Relaxed structures: I-42d MgGeAs2(110) on Pbam Bi2Al4O9(100)

2 cells of MgGeAs2(110) on 2 of Bi2Al4O9(100), with [1-10] along [010]; the film is strained by +2.5% and −3.6% in the plane and +0.0% along its normal. The learned potential PET-MAD placed the film on the substrate, for up to three pairs of terminations. DFT then relaxed up to 6 Å on each side of the interface, with the rest of the substrate held and the rest of the film rigid, and the same atoms of each slab alone.

The interface (40 Al, 44 As, 20 Bi, 22 Ge, 22 Mg and 90 O atoms), relaxed in r2SCAN+rVV10:
238
Lattice="0 8.1016 0 -11.3532 0 0 0 0 56" pbc="T T F"
Bi -11.352 1.064 6.518
Bi -5.675 1.064 6.518
O -5.676 7.503 7.731
O 0.001 7.503 7.731
O -9.983 1.789 7.842
O -7.049 1.779 7.846
O -4.306 1.789 7.842
O -1.372 1.779 7.846
O -8.516 7.452 7.933
O -2.84 7.452 7.933
Al -8.516 2.262 8.615
Al -2.839 2.262 8.615
Al -9.917 7.83 8.896
Al -7.113 7.832 8.893
Al -4.24 7.83 8.896
Al -1.436 7.832 8.893
O -8.516 3.84 9.236
O -2.839 3.84 9.236
O -8.52 0.953 9.936
O -2.843 0.953 9.936
O -5.678 0.478 9.969
O -0.001 0.478 9.969
O -9.905 6.399 10.038
O -7.126 6.402 10.039
O -4.228 6.399 10.038
O -1.449 6.402 10.039
Al -8.514 5.299 10.161
Al -2.838 5.299 10.161
Bi -5.677 2.693 10.288
Bi 0 2.693 10.288
Bi -5.677 6.749 11.563
Bi -0.001 6.749 11.563
Al -8.516 1.318 11.707
Al -2.839 1.318 11.707
O -5.676 4.592 11.75
O 0 4.592 11.75
O -8.515 4.758 11.83
O -2.839 4.758 11.83
O -9.947 2.356 11.886
O -7.085 2.356 11.883
O -4.27 2.356 11.886
O -1.408 2.356 11.883
O -8.515 0 12.851
O -2.838 0 12.851
Al -9.876 4.051 12.851
Al -7.154 4.051 12.851
Al -4.199 4.051 12.851
Al -1.477 4.051 12.851
O -9.932 5.721 13.825
O -7.098 5.721 13.825
O -4.256 5.721 13.825
O -1.421 5.721 13.825
O -8.515 3.345 13.909
O -2.838 3.345 13.909
O -5.677 3.496 13.952
O 0 3.496 13.952
Al -8.515 6.788 13.996
Al -2.838 6.788 13.996
Bi -5.677 1.337 14.136
Bi 0 1.337 14.136
Bi -5.677 5.388 15.414
Bi 0 5.388 15.414
Al -8.515 2.737 15.554
Al -2.838 2.737 15.554
O -8.515 7.396 15.641
O -2.838 7.396 15.641
O -5.677 7.547 15.597
O 0 7.547 15.597
O -9.932 1.67 15.725
O -7.098 1.67 15.725
O -4.256 1.67 15.725
O -1.421 1.67 15.725
Al -9.876 0 16.699
Al -7.154 0 16.699
Al -4.199 0 16.699
Al -1.477 0 16.699
O -8.515 4.051 16.699
O -2.838 4.051 16.699
O -9.932 6.432 17.672
O -7.098 6.432 17.672
O -4.256 6.432 17.672
O -1.421 6.432 17.672
O -5.677 0.554 17.8
O 0 0.554 17.8
O -8.515 0.706 17.756
O -2.838 0.706 17.756
Al -8.515 5.364 17.843
Al -2.838 5.364 17.843
Bi -5.677 2.713 17.983
Bi 0 2.713 17.983
Bi -5.677 6.764 19.262
Bi 0 6.764 19.262
Al -8.515 1.313 19.402
Al -2.838 1.313 19.402
O -5.677 4.605 19.445
O 0 4.605 19.445
O -8.515 4.757 19.489
O -2.838 4.757 19.489
O -9.932 2.381 19.573
O -7.098 2.381 19.573
O -4.256 2.381 19.573
O -1.421 2.381 19.573
O -8.515 0 20.546
O -2.838 0 20.546
Al -9.876 4.051 20.546
Al -7.154 4.051 20.546
Al -4.199 4.051 20.546
Al -1.477 4.051 20.546
O -4.26 5.727 21.505
O -1.42 5.733 21.523
O -8.519 3.319 21.579
O -2.833 3.329 21.571
O -9.942 5.73 21.554
O -7.09 5.726 21.559
O -5.68 3.503 21.658
O -0.001 3.503 21.658
Al -8.513 6.782 21.686
Al -2.848 6.793 21.683
Bi -5.682 1.342 21.86
Bi 0 1.348 21.858
Bi -0.066 5.349 23.13
Bi -5.602 5.386 23.134
Al -2.832 2.708 23.212
Al -8.506 2.754 23.24
O -2.873 7.373 23.33
O -7.137 1.631 23.418
O -1.418 1.644 23.395
O -9.911 1.663 23.438
O -4.25 1.673 23.379
O -5.659 7.583 23.354
O -0.005 7.592 23.383
O -8.512 7.259 23.456
O -2.808 4.125 24.199
O -8.503 4.201 24.208
Al -4.18 0.122 24.428
Al -1.522 8.073 24.36
Al -9.983 0.143 24.467
Al -7.015 0.113 24.498
Al -8.468 5.824 24.694
O -1.408 6.35 25.291
O -9.961 6.485 25.307
O -2.779 0.71 25.429
Al -2.854 5.358 25.365
O -4.255 6.409 25.359
O -7.064 6.503 25.419
O -8.519 0.815 25.506
O -5.607 0.586 25.652
O -0.078 0.536 25.824
Mg -1.658 1.556 26.692
Bi -11.264 6.739 26.921
Bi -5.444 7.09 26.996
Ge -8.595 1.233 27.233
As -2.946 3.768 27.437
As -9.391 3.432 27.763
As -2.924 7.575 28.407
Mg -7.576 5.183 28.475
As -8.929 7.41 28.463
Ge -1.936 5.396 28.736
As -5.959 1.262 29.633
Mg -4.271 3.205 29.864
As -0.563 1.566 30.032
Ge -10.212 3.294 30.132
As -0.095 5.398 30.245
As -5.716 5.424 30.283
Ge -4.468 7.622 30.3
Mg -10.303 7.753 30.575
Mg -7.01 1.396 32.046
As -8.687 3.391 32.077
Ge -1.613 1.408 32.241
Ge -7.253 5.368 32.215
As -3.01 7.543 32.228
As -3.121 3.289 32.286
Mg -1.643 5.38 32.344
As -8.59 7.415 32.43
As -0.19 1.301 34.234
As -5.866 5.351 34.234
Mg -10.069 3.406 34.34
Ge -4.425 3.407 34.344
Ge -10.102 7.457 34.344
Mg -4.393 7.457 34.34
As -5.863 1.464 34.451
As -0.186 5.515 34.451
As -3.023 3.488 36.333
As -8.7 7.539 36.333
Ge -7.264 1.381 36.441
Mg -1.555 1.38 36.445
Mg -7.231 5.431 36.445
Ge -1.588 5.432 36.441
As -8.707 3.326 36.551
As -3.03 7.377 36.551
As -5.866 1.301 38.436
As -0.19 5.351 38.436
Ge -10.102 3.407 38.546
Mg -4.393 3.406 38.542
Mg -10.069 7.457 38.542
Ge -4.425 7.457 38.546
As -0.186 1.464 38.653
As -5.863 5.515 38.653
As -8.7 3.488 40.535
As -3.023 7.539 40.535
Mg -7.231 1.38 40.647
Ge -1.588 1.381 40.643
Ge -7.264 5.432 40.643
Mg -1.555 5.431 40.647
As -3.03 3.326 40.753
As -8.707 7.377 40.753
As -0.19 1.301 42.638
As -5.866 5.351 42.638
Mg -10.069 3.406 42.743
Ge -4.425 3.407 42.748
Ge -10.102 7.457 42.748
Mg -4.393 7.457 42.743
As -5.863 1.464 42.855
As -0.186 5.515 42.855
Ge -7.274 1.399 44.832
Mg -1.563 1.368 44.835
As -3.039 3.497 44.773
Mg -7.239 5.419 44.835
Ge -1.598 5.45 44.832
As -8.716 7.547 44.773
As -8.739 3.326 44.962
As -3.062 7.377 44.962
As -5.838 1.319 46.791
As -0.161 5.37 46.791
Ge -10.154 3.368 46.971
Ge -4.478 7.418 46.971
As -0.214 1.393 47.083
Mg -4.324 3.392 47.088
As -5.891 5.444 47.083
Mg -10.001 7.443 47.088
Ge -2.089 1.538 48.581
Ge -7.766 5.588 48.581
Mg -7.575 1.372 48.679
Mg -1.898 5.422 48.679
As -8.961 3.562 49.087
As -3.284 7.612 49.087
As -3.163 3.348 49.479
As -8.839 7.399 49.479

The strained slab of I-42d MgGeAs2(110) alone (44 As, 22 Ge and 22 Mg atoms), relaxed in r2SCAN+rVV10:
88
Lattice="0 8.1016 0 -11.3532 0 0 0 0 35.84" pbc="T T F"
As -3.182 3.495 6.985
As -8.859 7.546 6.985
As -8.958 3.258 7.373
As -3.281 7.309 7.373
Mg -1.898 1.405 7.775
Mg -7.575 5.456 7.775
Ge -7.74 1.233 7.871
Ge -2.063 5.284 7.871
As -5.868 1.394 9.367
Mg -4.304 3.472 9.389
As -0.191 5.444 9.367
Mg -9.981 7.522 9.389
Ge -10.138 3.456 9.492
Ge -4.462 7.507 9.492
As -0.171 1.47 9.671
As -5.848 5.52 9.671
As -8.733 3.515 11.501
As -3.057 7.566 11.501
Mg -7.224 1.427 11.622
Ge -1.6 1.395 11.639
Ge -7.276 5.446 11.639
Mg -1.548 5.478 11.622
As -3.036 3.349 11.695
As -8.713 7.4 11.695
As -0.185 1.333 13.61
As -5.862 5.384 13.61
Mg -10.065 3.438 13.715
Ge -4.421 3.439 13.72
Ge -10.097 7.49 13.72
Mg -4.388 7.489 13.715
As -5.858 1.496 13.827
As -0.182 5.547 13.827
As -3.019 3.52 15.709
As -8.695 7.571 15.709
Ge -7.26 1.414 15.817
Mg -1.55 1.413 15.821
Mg -7.227 5.464 15.821
Ge -1.583 5.465 15.817
As -8.702 3.358 15.927
As -3.026 7.409 15.927
As -5.862 1.333 17.812
As -0.185 5.384 17.812
Ge -10.097 3.439 17.922
Mg -4.388 3.438 17.917
Mg -10.065 7.489 17.917
Ge -4.421 7.49 17.922
As -0.182 1.496 18.029
As -5.858 5.547 18.029
As -8.695 3.52 19.911
As -3.019 7.571 19.911
Mg -7.227 1.413 20.022
Ge -1.583 1.414 20.019
Ge -7.26 5.465 20.019
Mg -1.55 5.464 20.022
As -3.026 3.358 20.128
As -8.702 7.409 20.128
As -0.185 1.333 22.013
As -5.862 5.384 22.013
Mg -10.065 3.438 22.119
Ge -4.421 3.439 22.124
Ge -10.097 7.49 22.124
Mg -4.388 7.489 22.119
As -5.858 1.496 22.231
As -0.182 5.547 22.231
As -3.035 3.529 24.149
As -8.712 7.58 24.149
Ge -7.27 1.431 24.208
Mg -1.558 1.401 24.211
Mg -7.235 5.452 24.211
Ge -1.593 5.482 24.208
As -8.735 3.358 24.338
As -3.058 7.409 24.338
As -5.834 1.352 26.167
As -0.157 5.402 26.167
Ge -10.15 3.4 26.347
Ge -4.473 7.451 26.347
As -0.21 1.425 26.459
Mg -4.32 3.424 26.464
As -5.886 5.476 26.459
Mg -9.996 7.475 26.464
Ge -2.085 1.57 27.956
Ge -7.762 5.621 27.956
Mg -7.571 1.404 28.055
Mg -1.894 5.455 28.055
As -8.956 3.594 28.463
As -3.28 7.645 28.463
As -3.158 3.381 28.855
As -8.835 7.432 28.855
